Relaxed structures from a DFT study of the reaction Cu(dmap)2* → Cu(CH3N(CH3)CH2CH(CH2)O)(dmap)* + H* on Al-terminated θ-CuAl2(001) precovered with 1.1 dmap per nm²

They can include metastable forms and reference structures, such as a clean host or a free molecule. Learned potentials proposed many of the starting structures, and made any amorphous part.

A slab (Al80C10Cu30H24N2O2), relaxed in rev-vdW-DF2 with the first 60 atoms held:
148
Lattice="13.5152 0 0 0 13.5152 0 0 0 25" pbc="T T F"
Al 2.275 0.068 6
Al 5.474 0.428 6
Al 13.447 2.275 6
Al 3.131 2.635 6
Al 7.681 2.771 6
Al 10.88 3.131 6
Al 5.338 4.978 6
Al 8.537 5.338 6
Al 13.087 5.474 6
Al 2.771 5.834 6
Al 10.744 7.681 6
Al 0.428 8.041 6
Al 4.978 8.177 6
Al 8.177 8.537 6
Al 2.635 10.384 6
Al 5.834 10.744 6
Al 10.384 10.88 6
Al 0.068 11.24 6
Al 8.041 13.087 6
Al 11.24 13.447 6
Cu 0 0 7.218
Cu 9.461 1.352 7.218
Cu 5.406 2.703 7.218
Cu 1.352 4.055 7.218
Cu 10.812 5.406 7.218
Cu 6.758 6.758 7.218
Cu 2.703 8.109 7.218
Cu 12.164 9.461 7.218
Cu 8.109 10.812 7.218
Cu 4.055 12.164 7.218
Al 3.987 0.924 8.435
Al 7.186 1.284 8.435
Al 11.736 1.419 8.435
Al 1.419 1.779 8.435
Al 9.393 3.627 8.435
Al 12.591 3.987 8.435
Al 3.627 4.122 8.435
Al 6.826 4.482 8.435
Al 1.284 6.33 8.435
Al 4.482 6.69 8.435
Al 9.033 6.826 8.435
Al 12.232 7.186 8.435
Al 6.69 9.033 8.435
Al 9.889 9.393 8.435
Al 0.924 9.529 8.435
Al 4.122 9.889 8.435
Al 12.096 11.736 8.435
Al 1.779 12.096 8.435
Al 6.33 12.232 8.435
Al 9.529 12.591 8.435
Cu 0 0 9.653
Cu 9.461 1.352 9.653
Cu 5.406 2.703 9.653
Cu 1.352 4.055 9.653
Cu 10.812 5.406 9.653
Cu 6.758 6.758 9.653
Cu 2.703 8.109 9.653
Cu 12.164 9.461 9.653
Cu 8.109 10.812 9.653
Cu 4.055 12.164 9.653
Al 5.569 0.404 10.714
Al 2.255 0.095 10.806
Al 13.492 2.27 10.824
Al 3.103 2.628 10.813
Al 7.697 2.783 10.811
Al 10.911 3.116 10.777
Al 5.324 4.99 10.805
Al 8.524 5.314 10.804
Al 13.111 5.526 10.771
Al 2.785 5.838 10.813
Al 10.712 7.692 10.794
Al 0.416 8.045 10.8
Al 4.979 8.177 10.805
Al 8.173 8.531 10.813
Al 2.626 10.373 10.813
Al 5.822 10.694 10.787
Al 10.367 10.907 10.817
Al 0.117 11.217 10.751
Al 8.111 13.06 10.838
Al 11.225 13.434 10.808
Cu 5.374 2.722 12.109
Cu 10.786 5.429 12.094
Cu 6.754 6.739 12.106
Cu 2.701 8.113 12.109
Cu 12.125 9.48 12.114
Cu 3.988 12.152 12.117
Cu 0.025 0.065 12.188
Cu 9.449 1.28 12.184
Cu 1.372 4.054 12.155
Cu 8.107 10.821 12.167
Al 3.882 0.947 12.848
Al 12.006 11.792 12.873
Al 6.257 12.31 12.946
Al 7.112 1.27 13.035
Al 11.725 1.574 13
Al 12.555 4.047 12.984
Al 3.679 4.294 13.033
Al 9.821 9.239 13.024
Al 1.681 11.936 13.035
Al 9.365 3.628 13.078
Al 6.869 4.458 13.089
Al 1.225 6.378 13.069
Al 4.509 6.761 13.148
Al 8.994 6.773 13.137
Al 12.246 7.192 13.078
Al 6.636 9.009 13.083
Al 0.88 9.46 13.127
Al 4.159 9.87 13.092
Al 1.007 2.016 13.51
Al 9.061 12.664 13.528
O 2.692 1.373 14.22
O 10.805 12.162 14.254
H 4.956 0.577 15.491
C 2.897 1.216 15.636
H 11.746 9.966 15.634
H 13.026 11.202 15.573
N 0.698 2.324 15.721
H 4.758 2.328 15.748
H 12.523 3.594 15.745
H 0.583 4.439 15.699
H 7.162 11.026 15.663
C 11.008 12.009 15.673
N 8.611 12.57 15.71
H 6.503 12.683 15.715
H 12.408 1.27 15.823
H 0.337 0.233 15.902
H 2.527 0.211 15.923
H 9.691 0.881 15.928
H 7.928 1.042 15.895
H 9.384 10.636 15.931
C 4.361 1.338 16.018
H 2.531 3.281 16.049
C 12.047 10.955 16.013
C 0.039 3.584 16.125
C 7.293 12.026 16.099
H 11.341 12.985 16.07
C 13.423 1.187 16.237
C 9.65 11.66 16.246
C 8.754 0.42 16.268
C 2.067 2.308 16.284
H 4.482 1.181 17.102
H 12.17 10.896 17.107
H 0.024 3.667 17.228
H 7.219 11.964 17.201
H 13.38 1.214 17.343
H 8.728 0.39 17.373
H 2.032 2.189 17.384
H 9.663 11.699 17.352
